Relaxed point defects in ZnCdSeS (Pna21)

Each is one defect in a periodic cell, named by the atoms that it adds and removes. Nearby atoms may have rearranged, and its site needn't be the most stable one. Unless it was free, the lattice is the bulk crystal's, which may come from another functional.

Zn in place of one S atom (Cd12S11Se12Zn13, charge -1, atomic moments summing to 0.5 μB), relaxed in r2SCAN+rVV10:
48
Lattice="-6.9329 0 6.6659 0 -8.1485 6.6659 6.9329 8.1485 6.6659" pbc="T T T"
Se 0.278 1.279 2.448
Zn -0.631 -0.892 3.187
Se -0.486 -0.904 5.608
Se 3.037 4.931 5.719
S -0.598 -5.185 5.856
S -4.085 1.142 5.985
S 2.844 1.091 5.97
S -0.571 2.887 5.969
Cd 0.688 -3.096 6.642
Zn 4.114 2.939 6.613
Cd -2.849 -0.97 6.724
Zn 0.605 1.004 6.668
Se -3.094 -4.987 8.961
Se 3.88 3.077 9.045
Zn 0.9 -2.492 9.095
Se 0.426 0.44 9.077
Se -2.882 3.101 9.067
S -6.454 -2.875 9.219
S 4.06 7.022 9.23
S 4.304 -1.116 9.294
S -3.106 -1.046 9.25
S 0.643 5.077 9.325
Zn -4.225 -3.005 9.808
Zn 3.067 -2.988 9.915
Zn 2.885 5.129 9.927
Cd 2.855 0.831 10.033
Cd -0.451 2.808 10.013
Cd 6.324 3.093 10.01
Cd -3.963 -7.164 10.125
Cd -4.247 1.068 10.089
Cd -0.768 -4.305 10.156
Zn -1.098 -1.616 10.251
Se -3.8 -3.215 12.221
Se 3.019 4.982 12.359
Se -0.42 7.279 12.43
Se -0.465 -0.904 12.51
S 2.87 1.121 12.561
S -0.582 2.908 12.577
Zn 4.125 2.978 13.223
Zn -2.789 -5.183 13.289
Zn 0.669 1.1 13.324
Zn -6.318 -6.983 13.373
Cd 0.584 -3.146 13.429
Cd -2.931 -1.035 13.443
Cd 4.044 -0.994 13.357
Cd 0.582 5.032 13.354
Se 0.555 0.922 15.747
Zn -0.442 -1.115 16.658

Zn in place of one S atom (Cd12S11Se12Zn13, charge -3, atomic moments summing to 0.6 μB), relaxed in r2SCAN+rVV10:
48
Lattice="-6.9329 0 6.6659 0 -8.1485 6.6659 6.9329 8.1485 6.6659" pbc="T T T"
Se 0.35 0.984 2.414
Zn -0.602 -1.054 3.336
S -0.676 -5.349 5.839
Se -0.411 -1.011 5.751
S -0.719 2.765 5.818
Se 3.102 4.931 5.837
S 2.79 1.097 6.019
S -4.092 1.102 6.055
Zn 0.526 1.094 6.686
Zn 4.095 2.918 6.701
Cd -2.805 -0.987 6.782
Cd 0.495 -3.328 6.991
Se -3.117 -4.98 8.949
Se 0.375 0.883 9.132
Se 3.894 3.044 9.132
Se -2.928 3.181 9.13
S 0.7 5.205 9.096
S -6.365 -2.953 9.288
Zn 0.936 -2.401 9.277
S -3.048 -1.046 9.317
S 4.102 6.994 9.331
Cd -0.538 -4.534 9.504
Zn 2.806 5.112 9.913
Zn -4.128 -3.002 9.956
Zn 3.088 -2.836 10.022
Cd 6.347 3.047 10.019
Cd 2.813 0.736 10.051
Cd -4.185 1.096 10.135
Cd -0.454 3.203 10.053
Cd -3.827 -7.144 10.217
Zn -0.881 -1.1 10.181
Cd 0.469 -3.172 11.815
Se -4 -3.274 12.352
Se 3.015 4.979 12.371
Se -0.463 7.193 12.41
Se -0.646 -0.812 12.613
S 2.812 1.059 12.587
S -0.596 2.938 12.643
Zn 4.051 2.925 13.204
Zn -6.336 -7.125 13.341
Zn -2.787 -5.168 13.356
Zn 0.616 1.09 13.366
Cd 0.598 5.029 13.426
Cd -3.1 -1.103 13.518
Cd 4.027 -0.999 13.468
Se 0.695 0.956 15.799
S -2.514 -1.048 15.989
Zn -0.315 -1.105 16.613

Zn in place of one Se atom (Cd12S12Se11Zn13, charge +4), relaxed in r2SCAN+rVV10:
48
Lattice="-6.9329 0 6.6659 0 -8.1485 6.6659 6.9329 8.1485 6.6659" pbc="T T T"
Zn -0.808 -1.532 3.476
Se -0.459 -0.807 5.683
Se 2.774 4.595 5.666
S -0.588 -4.999 5.829
S 2.927 1.014 6.043
S -4.039 1.064 6.004
S -0.586 2.95 6.03
Zn 0.714 1.141 6.649
Cd 0.653 -2.958 6.714
Zn 4.165 2.871 6.713
Cd -2.831 -1.04 6.78
Se -2.572 -5.442 8.883
Se -3.045 3.127 9.042
Se 0.469 0.991 9.059
Se 3.938 3.182 9.098
S 4.124 7.006 9.116
S -6.203 -2.892 9.213
S 0.674 -2.838 9.221
S -2.75 -1.19 9.281
S 4.082 -1.148 9.408
S 0.562 5.31 9.423
Cd 6.396 3.159 9.942
Zn 2.789 5.127 9.912
Zn 2.854 -3.028 9.957
Zn -0.508 -1.013 9.994
Cd 2.878 0.976 10.061
Cd -0.593 3.152 10.094
Cd -4.051 -7.265 10.173
Zn -4.166 -2.69 10.186
Cd -0.588 -4.618 10.324
Cd -3.497 0.956 10.298
Se 2.949 5.051 12.343
Se -3.839 -3.227 12.447
Se -0.413 -0.858 12.418
S -0.588 2.986 12.636
Zn -6.244 -6.817 12.703
S 2.898 1.097 12.656
Cd 3.6 -1.341 13.059
Zn 4.09 3.111 13.08
Zn -2.798 -5.253 13.31
Zn 0.627 1.143 13.331
Cd 0.536 5.121 13.351
Cd -2.784 -1.05 13.541
Cd 0.452 -3.043 13.572
Zn 4.894 0.687 14.325
Se 0.511 0.927 15.776
Zn -0.667 -0.982 16.72
Se -0.631 -0.692 19.344

Zn in place of one Se atom (Cd12S12Se11Zn13, charge -2), relaxed in r2SCAN+rVV10:
48
Lattice="-6.9329 0 6.6659 0 -8.1485 6.6659 6.9329 8.1485 6.6659" pbc="T T T"
Zn 0.243 0.641 2.056
Zn -0.304 -1.212 3.316
Cd 2.242 1.092 3.64
S -0.704 -5.017 5.696
Se 3.015 5.009 5.695
Se -0.572 -0.897 5.798
S -0.649 2.95 5.922
S 2.832 1.112 6.132
Zn 0.516 -6.757 6.58
Zn 4.059 3 6.631
Cd 0.537 -3.068 6.75
Zn 0.549 1.109 6.678
Cd -3.006 -0.886 6.823
Se -2.615 -4.997 9.09
Se 0.426 0.946 9.119
Se -3.062 3.089 9.072
Se 3.889 3.164 9.062
S -6.178 -3.187 9.234
S 4.112 -1.127 9.247
S 0.642 5.147 9.235
S 0.617 -2.774 9.269
S 4.202 6.936 9.306
S -3.046 -0.975 9.37
Zn -3.943 -3.073 9.885
Zn 2.866 -2.989 9.895
Zn -0.787 -1.023 9.935
Cd 6.373 2.938 9.872
Cd -3.82 -7.163 10.016
Cd 0.121 -5.205 9.98
Zn 2.855 5.196 9.987
Cd 2.881 0.939 10.068
Cd -0.666 3.13 10.076
Se -3.966 -3.199 12.358
Se -0.481 -0.912 12.379
Se 2.963 5.011 12.426
S -4.141 -6.962 12.524
S 2.878 1.151 12.614
S -0.63 2.965 12.628
Zn -2.857 -5.176 13.303
Zn 0.63 1.098 13.254
Zn 4.114 3.03 13.325
Cd 0.566 -3.141 13.359
Cd -2.908 -1.028 13.374
Cd 0.517 5.145 13.385
Cd 4.111 -0.956 13.453
Se 0.628 0.781 15.669
Zn -0.594 -1.168 16.582
Se -0.471 -0.842 18.951

Zn in place of one Se atom (Cd12S12Se11Zn13, charge -4), relaxed in r2SCAN+rVV10:
48
Lattice="-6.9329 0 6.6659 0 -8.1485 6.6659 6.9329 8.1485 6.6659" pbc="T T T"
Cd 1.764 0.747 2.882
Zn -0.426 -1.019 3.356
S 2.755 1.194 5.739
S -3.889 1.214 5.762
Se 3.243 5.225 5.796
S -0.551 -5.225 5.852
Se -0.471 -0.965 5.872
S -0.571 3.049 6.076
Zn 3.963 2.999 6.524
Zn 0.617 1.115 6.631
Cd -2.944 -0.937 6.771
Cd 0.555 -3.183 6.858
Zn -0.59 -7.191 8.654
Se 3.929 3.024 9.007
Se -2.936 -4.729 9.102
Se 0.487 0.918 9.094
Se -3.21 3.022 9.113
S 4.136 -1.158 9.17
S 0.553 5.044 9.2
S -6.385 -3.042 9.259
S -2.942 -0.932 9.319
S 0.68 -2.815 9.381
S 4.047 6.667 9.448
Cd -3.49 -7.197 9.91
Zn -4.167 -2.835 9.895
Zn -0.716 -1.062 9.937
Zn 2.927 -3.007 10.026
Cd 6.406 2.95 10.01
Cd -0.779 3.025 10.03
Zn 2.724 4.942 10.023
Cd -0.238 -5.179 10.114
Cd 2.927 0.865 10.106
Se -0.275 7.216 12.164
Se -3.964 -3.126 12.382
Se -0.497 -0.905 12.402
Se 2.979 4.923 12.462
S 2.9 1.143 12.61
S -0.655 2.9 12.592
Cd 0.785 -3.05 13.319
Cd -3.008 -0.846 13.294
Zn 0.657 1.083 13.286
Zn -2.813 -5.081 13.365
Zn 4.206 2.988 13.378
Cd 0.506 5.047 13.393
Zn -6.008 -7.109 13.475
Cd 4.637 -0.4 13.826
Se 0.73 0.828 15.696
Zn -0.536 -1.143 16.461

Zn in place of one Se atom (Cd12S12Se11Zn13, charge +3, atomic moments summing to 0.5 μB), relaxed in r2SCAN+rVV10:
48
Lattice="-6.9329 0 6.6659 0 -8.1485 6.6659 6.9329 8.1485 6.6659" pbc="T T T"
Zn -0.717 -1.524 3.461
Se -0.448 -0.854 5.703
Se 2.909 4.869 5.73
S -0.615 -5.12 5.889
S 2.889 1.095 5.987
S -0.63 2.937 6.005
S -4.132 1.099 6.08
Zn 0.682 1.133 6.621
Zn 4.117 2.965 6.648
Cd 0.624 -3.052 6.696
Cd -2.865 -0.998 6.738
Zn -1.399 -7.237 8.386
Se -2.87 -5.201 8.993
Se 0.456 0.959 9.025
Se -3.066 3.157 9.074
Se 3.957 3.203 9.058
S -6.206 -2.978 9.19
S 0.674 -2.879 9.213
S 4.165 7.117 9.212
S -2.798 -1.223 9.251
S 4.069 -1.126 9.308
S 0.595 5.271 9.311
Zn -0.55 -1.049 9.938
Zn 2.798 5.123 9.915
Zn -4.063 -2.982 10.022
Zn 2.862 -2.968 10.002
Cd 2.878 0.991 10.033
Cd -0.584 3.146 10.043
Cd 6.391 3.08 9.988
Cd -4.17 -7.227 10.24
Cd -3.542 0.929 10.24
Cd -0.681 -4.596 10.304
Se 3.002 5.022 12.335
Se -3.88 -3.215 12.389
Se -0.473 -0.889 12.362
Se -0.553 7.263 12.453
S 2.837 1.148 12.579
S -0.624 2.949 12.575
Zn -6.382 -6.996 13.054
Zn 4.065 3.015 13.126
Zn 0.61 1.112 13.244
Zn -2.855 -5.204 13.335
Cd 3.852 -1.058 13.251
Cd 0.568 5.033 13.309
Cd 0.513 -3.054 13.46
Cd -2.853 -1.011 13.456
Se 0.481 0.891 15.689
Zn -0.663 -1.044 16.63

Zn in place of one Se atom (Cd12S12Se11Zn13, charge -1, atomic moments summing to 0.6 μB), relaxed in r2SCAN+rVV10:
48
Lattice="-6.9329 0 6.6659 0 -8.1485 6.6659 6.9329 8.1485 6.6659" pbc="T T T"
Zn 0.232 0.682 2.105
Zn -0.565 -1.244 3.28
Cd 2.376 1.346 3.547
Se -0.508 -0.903 5.74
Se 2.996 4.98 5.677
S -0.625 -5.163 5.815
S -4.099 1.143 5.869
S -0.643 2.943 6.014
S 2.841 1.125 6.061
Zn 4.074 2.992 6.626
Zn 0.598 1.101 6.694
Cd 0.54 -3.101 6.752
Cd -2.929 -0.917 6.818
Se -3.008 3.21 9.038
Se -2.616 -4.998 9.11
Se 0.452 0.911 9.119
Se 3.935 3.169 9.059
S -6.18 -3.067 9.235
S 4.089 -1.096 9.224
S 0.638 5.161 9.247
S 0.563 -2.828 9.279
S 4.093 6.942 9.274
S -3.057 -0.916 9.361
Zn -3.925 -3.017 9.899
Zn 2.819 -2.926 9.894
Zn -0.795 -1.027 9.949
Cd -3.884 -7.136 10.004
Cd 6.398 3.037 9.963
Zn 2.835 5.141 9.995
Cd 2.903 0.97 10.083
Cd -0.616 3.106 10.066
Cd 0.036 -5.199 10.172
Se -3.966 -3.194 12.351
Se -0.477 -0.912 12.384
Se 3.028 4.985 12.432
S 2.869 1.147 12.626
S -0.623 2.955 12.608
Zn -6.367 -7.053 13.136
Zn -2.879 -5.168 13.282
Zn 0.62 1.099 13.261
Zn 4.14 2.984 13.337
Cd 0.575 -3.115 13.38
Cd -2.912 -1.01 13.352
Cd 4.056 -0.984 13.409
Cd 0.571 5.084 13.368
Se 0.577 0.851 15.686
Zn -0.614 -1.144 16.52
Se -0.516 -0.954 18.915

Zn in place of one Se atom (Cd12S12Se11Zn13, charge -3, atomic moments summing to 0.5 μB), loosely relaxed in r2SCAN+rVV10:
48
Lattice="-6.9329 0 6.6659 0 -8.1485 6.6659 6.9329 8.1485 6.6659" pbc="T T T"
Zn -0.404 0.809 1.941
Zn -0.749 -1.022 3.409
S 2.801 1.214 5.734
S -3.826 1.204 5.773
Se 3.274 5.238 5.788
S -0.51 -5.251 5.881
Se -0.43 -0.966 5.85
S -0.524 3.036 6.104
Zn 3.996 3.018 6.545
Zn 0.676 1.106 6.639
Cd -2.898 -0.96 6.776
Cd 0.583 -3.19 6.862
Se 3.906 3.091 9.03
Se -2.908 -4.879 9.121
Se 0.511 0.86 9.089
Se -3.128 3.109 9.083
S 4.078 -1.153 9.159
S 0.516 5.042 9.186
S -6.359 -2.888 9.263
S -2.947 -0.974 9.32
S 0.603 -2.95 9.4
S 3.875 6.762 9.45
Cd -4.93 1.031 9.461
Cd -3.901 -7.198 9.921
Zn -4.118 -2.907 9.906
Zn -0.708 -1.112 9.946
Zn 2.861 -2.985 10.03
Cd -0.715 2.98 10.045
Cd 6.37 3.126 10.039
Cd 2.953 0.899 10.126
Zn 2.655 4.959 10.055
Cd -0.295 -5.353 10.213
Se -0.24 7.215 12.125
Se -3.942 -3.131 12.377
Se -0.475 -0.911 12.398
Se 3.022 4.91 12.479
S 2.93 1.125 12.646
S -0.627 2.928 12.597
Zn -2.772 -5.06 13.333
Cd 0.82 -3.037 13.317
Cd -2.979 -0.84 13.278
Zn 0.666 1.095 13.253
Zn -5.939 -7.14 13.385
Zn 4.231 2.963 13.371
Cd 0.538 5.066 13.39
Cd 4.666 -0.468 13.806
Se 0.515 0.905 15.67
Zn -0.608 -1.172 16.444

One interstitial Cd atom (Cd25S24Se24Zn24, charge +2), relaxed in r2SCAN+rVV10:
97
Lattice="-6.9329 -8.1485 -6.6659 -6.9329 8.1485 -6.6659 13.8657 0 -6.6659" pbc="T T T"
Se 0.426 0.902 -17.618
Zn 2.806 -3.018 -16.716
Zn -0.64 -1.107 -16.7
Cd -4.008 0.963 -16.69
Cd 2.759 0.949 -16.498
Se 3.012 -3.166 -14.304
Se -0.447 -0.916 -14.284
Se 3 4.974 -14.274
Se -7.474 -0.872 -14.246
S -4.004 1.118 -14.142
S -0.609 2.956 -14.065
S 2.81 1.125 -14.018
Cd -10.034 -1.286 -13.481
Zn -6.146 1.113 -13.467
Zn 4.079 -5.185 -13.409
Zn 0.577 1.095 -13.356
Zn -2.827 2.997 -13.419
Zn 4.047 2.974 -13.354
Cd 0.584 -3.123 -13.276
Cd -2.868 -1.005 -13.296
Cd 4.002 -0.976 -13.232
Cd 0.571 5.057 -13.248
Cd -8.761 0.968 -12.214
Se 3.94 -4.963 -10.981
Se -9.921 3.135 -10.959
Se -2.982 3.158 -10.991
Se 0.467 -7.25 -10.944
Se -2.999 -4.982 -10.937
Se -6.394 0.924 -10.94
Se 0.468 0.899 -10.932
Se 7.401 0.894 -10.94
Se 3.925 3.166 -10.935
S -6.311 -2.961 -10.757
S -2.827 -1.15 -10.763
S -9.764 -1.096 -10.81
S 4.098 6.996 -10.762
S 0.639 -2.951 -10.738
S 7.564 -2.96 -10.731
S 4.104 -1.13 -10.716
S 0.619 5.221 -10.711
S 7.539 5.201 -10.72
Zn -4.089 -2.979 -10.098
Zn 2.861 -2.974 -10.063
Zn -0.6 -1.112 -10.064
Zn -4.102 5.137 -10.129
Zn 2.847 5.171 -10.06
Zn -0.63 7.063 -10.078
Cd -0.56 -5.043 -9.976
Zn 9.747 -2.919 -10.008
Zn -7.515 -1.161 -10.005
Zn 6.324 -1.109 -10.036
Cd -7.507 -5.053 -9.939
Cd 6.341 -5.037 -9.923
Cd -3.849 0.966 -9.882
Cd 2.898 0.962 -9.917
Cd 9.821 0.976 -9.93
Cd -0.556 3.109 -9.947
Cd 6.348 3.086 -9.92
Cd -7.456 3.184 -9.863
Se -4.034 -3.067 -7.655
Se -4.111 4.748 -7.708
Se 2.997 -3.168 -7.626
Se -7.446 -0.904 -7.61
Se -0.48 -0.899 -7.631
Se 6.457 -0.907 -7.608
Se 2.966 4.977 -7.622
S -4.058 -7.045 -7.376
S -7.555 -5.224 -7.414
S -0.646 -5.224 -7.401
S -4.119 1.084 -7.385
S 2.83 1.128 -7.386
S 9.752 1.131 -7.403
S -7.601 2.911 -7.377
S -0.65 2.945 -7.412
S 6.285 2.945 -7.388
Zn -2.951 -4.983 -6.857
Zn -6.33 -7.057 -6.704
Zn -6.341 1.076 -6.696
Zn 0.61 1.104 -6.729
Zn 7.524 1.099 -6.72
Zn -2.845 2.902 -6.698
Zn 4.058 2.979 -6.715
Cd -6.446 -3.11 -6.582
Cd 0.574 -3.088 -6.642
Cd -2.868 -0.965 -6.564
Cd 4.032 -0.968 -6.599
Cd 10.974 -0.952 -6.625
Cd -6.487 5.035 -6.558
Cd 0.548 5.037 -6.621
Se 0.472 0.914 -4.292
Se -2.996 3.176 -4.289
S 0.611 -2.924 -4.116
S 4.077 -1.15 -4.05
S -2.835 -1.137 -4.05
Zn -0.608 -1.075 -3.399
Cd 2.896 0.962 -3.297
Se -0.456 -0.898 -0.967

Se in place of one Zn atom (Cd24S24Se25Zn23, charge +2), relaxed in r2SCAN+rVV10:
96
Lattice="-6.9329 -8.1485 -6.6659 -6.9329 8.1485 -6.6659 13.8657 0 -6.6659" pbc="T T T"
Se 0.489 0.905 -17.569
Zn -0.607 -1.093 -16.779
Zn 2.86 -3.008 -16.735
Cd 2.956 0.94 -16.67
Cd -4.065 0.947 -16.612
Se 2.982 -3.201 -14.292
Se -7.402 -0.929 -14.272
Se 2.981 4.955 -14.289
Se -0.58 -0.994 -14.235
S -4.144 1.128 -14.079
S 3.007 1.056 -14.072
S -0.77 3.032 -14.061
Zn 4.061 -5.212 -13.386
Zn -6.366 1.088 -13.377
Se 0.604 1.08 -13.395
Zn 4.135 3.027 -13.366
Cd -9.832 -0.982 -13.271
Zn -3.02 2.986 -13.319
Cd 0.613 -3.233 -13.212
Cd 4.148 -1.119 -13.229
Cd -3.092 -0.969 -13.193
Cd 0.591 5.122 -13.249
Se 0.452 -7.277 -10.956
Se 3.923 3.169 -10.95
Se -3.013 -5.011 -10.941
Se 3.901 -5 -10.946
Se -6.479 0.886 -10.95
Se 0.435 0.856 -10.921
Se 7.389 0.881 -10.937
Se -3.041 3.136 -10.911
Se -9.916 3.164 -10.937
S -6.316 -2.984 -10.731
S 0.613 -2.995 -10.712
S 7.561 -2.959 -10.729
S -9.755 -1.172 -10.733
S -2.895 -1.158 -10.703
S 4.08 -1.174 -10.714
S 0.633 5.202 -10.73
S 7.555 5.199 -10.7
S 4.1 7.01 -10.718
Zn 9.788 -2.987 -10.067
Zn -7.532 -1.128 -10.058
Cd 6.333 -5.037 -10.003
Zn -4.114 -3.038 -10.025
Zn 2.834 -3.016 -10.016
Zn -0.717 -1.263 -10.027
Zn 6.319 -1.121 -10.047
Zn -4.106 5.173 -10.026
Zn 2.851 5.171 -10.045
Zn -0.636 7.04 -10.028
Cd -7.511 -5.076 -9.914
Cd -0.603 -5.108 -9.916
Cd -4.087 0.942 -9.88
Cd 9.823 0.946 -9.931
Cd 3.003 0.957 -9.922
Cd -7.485 3.098 -9.93
Cd 6.366 3.083 -9.945
Cd -0.637 3.193 -9.915
Se -0.474 -0.893 -7.651
Se -3.92 -3.185 -7.604
Se 2.963 -3.149 -7.593
Se -7.354 -0.925 -7.627
Se 6.411 -0.905 -7.619
Se -3.941 4.966 -7.602
Se 2.999 4.962 -7.617
S -4.114 -7.035 -7.376
S -7.578 -5.225 -7.375
S -0.65 -5.21 -7.392
S -4.098 1.118 -7.368
S 2.809 1.129 -7.416
S 9.743 1.102 -7.395
S -7.541 2.935 -7.394
S -0.64 2.924 -7.414
S 6.273 2.922 -7.409
Zn -6.337 -7.073 -6.705
Zn -2.87 -5.193 -6.708
Zn -6.318 1.085 -6.694
Zn 0.597 1.095 -6.697
Zn 7.523 1.077 -6.717
Zn -2.868 2.97 -6.706
Zn 4.061 2.958 -6.695
Cd -6.341 -3.138 -6.606
Cd 0.522 -3.107 -6.594
Cd -2.9 -0.979 -6.592
Cd 4.003 -0.954 -6.56
Cd 10.956 -0.982 -6.602
Cd -6.355 5.039 -6.582
Cd 0.557 5.018 -6.591
Se 0.456 0.877 -4.279
Se -2.999 3.143 -4.276
S 0.622 -2.951 -4.067
S -2.838 -1.144 -4.063
S 4.082 -1.148 -4.045
Zn -0.625 -1.119 -3.366
Cd 2.875 0.945 -3.243
Se -0.481 -0.922 -0.93

Se in place of one Cd atom (Cd23S24Se25Zn24, charge +2), relaxed in r2SCAN+rVV10:
96
Lattice="-6.9329 -8.1485 -6.6659 -6.9329 8.1485 -6.6659 13.8657 0 -6.6659" pbc="T T T"
Se 0.484 0.91 -17.61
Zn 2.853 -2.979 -16.731
Zn -0.608 -1.106 -16.711
Cd -4.02 0.995 -16.599
Cd 2.888 0.966 -16.568
Se 3.001 -3.176 -14.293
Se -7.424 -0.883 -14.294
Se -0.487 -0.906 -14.276
Se 2.99 4.975 -14.288
S -4.127 1.167 -14.061
S -0.603 2.94 -14.091
S 2.863 1.105 -14.045
Zn 4.081 -5.157 -13.38
Zn -6.363 1.122 -13.397
Zn 0.623 1.075 -13.383
Zn -2.835 2.995 -13.408
Zn 4.056 2.979 -13.36
Cd 0.555 -3.106 -13.271
Cd -9.834 -0.982 -13.264
Cd -2.918 -0.926 -13.254
Cd 4.008 -1.006 -13.239
Cd 0.574 5.014 -13.228
Se 3.98 -4.952 -10.957
Se -2.968 3.197 -10.972
Se 0.488 -7.239 -10.95
Se -2.98 -4.961 -10.905
Se -6.457 0.905 -10.943
Se 0.478 0.897 -10.947
Se 7.435 0.936 -10.896
Se -9.904 3.155 -10.922
Se 3.945 3.186 -10.94
S -6.333 -2.97 -10.803
S 7.639 -2.878 -10.764
S 0.659 -2.942 -10.736
S -9.771 -1.122 -10.716
S -2.84 -1.12 -10.693
S 4.106 -1.102 -10.721
S 0.65 5.203 -10.714
S 7.566 5.212 -10.745
S 4.104 7.039 -10.72
Zn -4.126 -2.958 -10.2
Zn -7.536 -1.121 -10.169
Zn -0.588 -1.112 -10.055
Zn -4.042 5.189 -10.052
Zn -0.591 7.053 -10.064
Cd -7.511 -5.084 -10.038
Zn 2.878 -2.962 -10.045
Zn 9.91 -2.973 -10.038
Zn 6.297 -1.024 -10.027
Cd -4.012 1.021 -9.972
Zn 2.878 5.192 -10.041
Cd -0.524 -5.037 -9.941
Cd 6.392 -5.036 -9.95
Cd 2.891 1.006 -9.91
Cd 9.871 0.982 -9.884
Cd -7.454 3.118 -9.926
Cd -0.553 3.1 -9.944
Cd 6.356 3.146 -9.901
Se -4.146 -3.109 -7.553
Se 3.004 -3.15 -7.618
Se -7.327 -0.917 -7.608
Se -0.517 -0.95 -7.612
Se 6.509 -0.928 -7.616
Se -3.966 4.995 -7.617
Se 3.008 5.005 -7.604
S -7.531 -5.262 -7.481
S -4.096 -7.028 -7.427
S -0.695 -5.151 -7.397
S 2.819 1.136 -7.377
S 9.787 1.138 -7.372
S -4.11 1.168 -7.428
S -7.588 2.907 -7.402
S -0.647 2.916 -7.411
S 6.284 2.938 -7.376
Zn -6.279 -7.134 -6.694
Zn -2.876 -5.253 -6.654
Zn 0.585 1.063 -6.723
Zn 7.549 1.107 -6.716
Zn -2.866 3.021 -6.733
Zn 4.05 2.994 -6.699
Cd 0.548 5.035 -6.712
Se -6.402 -3.069 -6.614
Cd 0.597 -3.106 -6.572
Cd 4.061 -0.954 -6.622
Cd 10.938 -0.977 -6.57
Zn -6.257 1.201 -6.615
Cd -6.403 5.028 -6.61
Cd -2.891 -0.839 -6.543
Se 0.502 0.877 -4.29
Se -3.014 3.17 -4.297
S 4.125 -1.129 -4.09
S 0.657 -2.942 -4.048
S -2.8 -1.104 -4.047
Zn -0.567 -1.099 -3.367
Cd 2.936 0.952 -3.303
Se -0.506 -0.906 -0.94

One Cd vacancy (Cd23S24Se24Zn24, charge -2), relaxed in r2SCAN+rVV10:
95
Lattice="-6.9329 -8.1485 -6.6659 -6.9329 8.1485 -6.6659 13.8657 0 -6.6659" pbc="T T T"
Se 0.472 0.906 -17.608
Zn 2.886 -2.987 -16.692
Zn -0.594 -1.093 -16.723
Cd -4.015 0.976 -16.599
Cd 2.905 0.976 -16.605
Se 3.004 -3.172 -14.26
Se -7.409 -0.914 -14.287
Se -0.487 -0.914 -14.274
Se 3.003 4.977 -14.279
S -4.11 1.125 -14.058
S 2.866 1.084 -14.052
S -0.624 2.929 -14.102
Zn 4.174 -5.181 -13.417
Zn -6.347 1.1 -13.369
Zn 0.633 1.089 -13.399
Zn -2.842 2.974 -13.398
Zn 4.072 2.963 -13.393
Cd 0.587 -3.104 -13.263
Cd 4.222 -0.999 -13.313
Cd 0.563 5.038 -13.304
Cd -9.834 -0.961 -13.237
Cd -2.915 -0.979 -13.244
Se 3.947 -4.991 -10.95
Se 0.471 0.887 -10.95
Se 7.398 0.911 -10.959
Se -2.998 3.149 -10.954
Se -9.934 3.182 -10.953
Se 0.478 -7.247 -10.939
Se -3.01 -4.987 -10.941
S 7.579 -2.928 -10.885
Se -6.466 0.888 -10.937
Se 3.945 3.16 -10.945
S -6.3 -2.943 -10.738
S 0.629 -2.949 -10.72
S -2.851 -1.162 -10.713
S -9.741 -1.133 -10.705
S 4.119 -1.137 -10.743
S 0.627 5.194 -10.75
S 7.581 5.199 -10.725
S 4.103 7.014 -10.74
Zn 2.876 -2.983 -10.073
Zn 9.694 -2.969 -10.073
Zn 6.384 -1.175 -10.099
Zn -4.084 5.157 -10.054
Zn 2.855 5.165 -10.068
Zn -0.614 7.041 -10.057
Cd 6.433 -4.947 -10.017
Zn -0.631 -1.11 -10.021
Cd 9.832 0.958 -9.958
Cd -0.585 -5.047 -9.926
Zn -4.096 -3.009 -9.912
Zn -7.525 -1.107 -9.901
Cd -4.045 0.944 -9.905
Cd 2.914 0.94 -9.949
Cd -7.523 3.09 -9.936
Cd -0.568 3.093 -9.941
Cd 6.385 3.091 -9.934
Cd -7.476 -5.01 -9.789
Se 2.98 -3.172 -7.617
Se -0.543 -0.911 -7.585
Se 6.447 -0.901 -7.627
Se -3.93 4.973 -7.61
Se 2.981 4.978 -7.625
Se -4.245 -3.222 -7.535
Se -7.223 -1.11 -7.527
S -4.108 -7.032 -7.38
S -0.665 -5.206 -7.393
S -4.099 1.116 -7.38
S 2.813 1.124 -7.405
S 9.759 1.144 -7.406
S -7.564 2.93 -7.396
S -0.637 2.939 -7.408
S 6.29 2.947 -7.39
S -7.498 -5.084 -7.312
Zn -2.942 -5.074 -6.767
Zn -6.379 0.999 -6.774
Zn -6.374 -6.966 -6.735
Zn 0.582 1.079 -6.699
Zn 7.539 1.091 -6.716
Zn -2.864 2.954 -6.699
Zn 4.058 2.975 -6.708
Cd 0.541 -3.106 -6.606
Cd -3.046 -1.12 -6.641
Cd 4.029 -0.969 -6.606
Cd 10.97 -0.953 -6.623
Cd -6.368 5.03 -6.602
Cd 0.557 5.034 -6.573
Se 0.454 0.928 -4.264
Se -2.952 3.168 -4.265
S 0.626 -2.949 -4.063
S -2.838 -1.148 -4.075
S 4.088 -1.135 -4.067
Zn -0.628 -1.092 -3.384
Cd 2.877 0.967 -3.241
Se -0.458 -0.909 -0.942
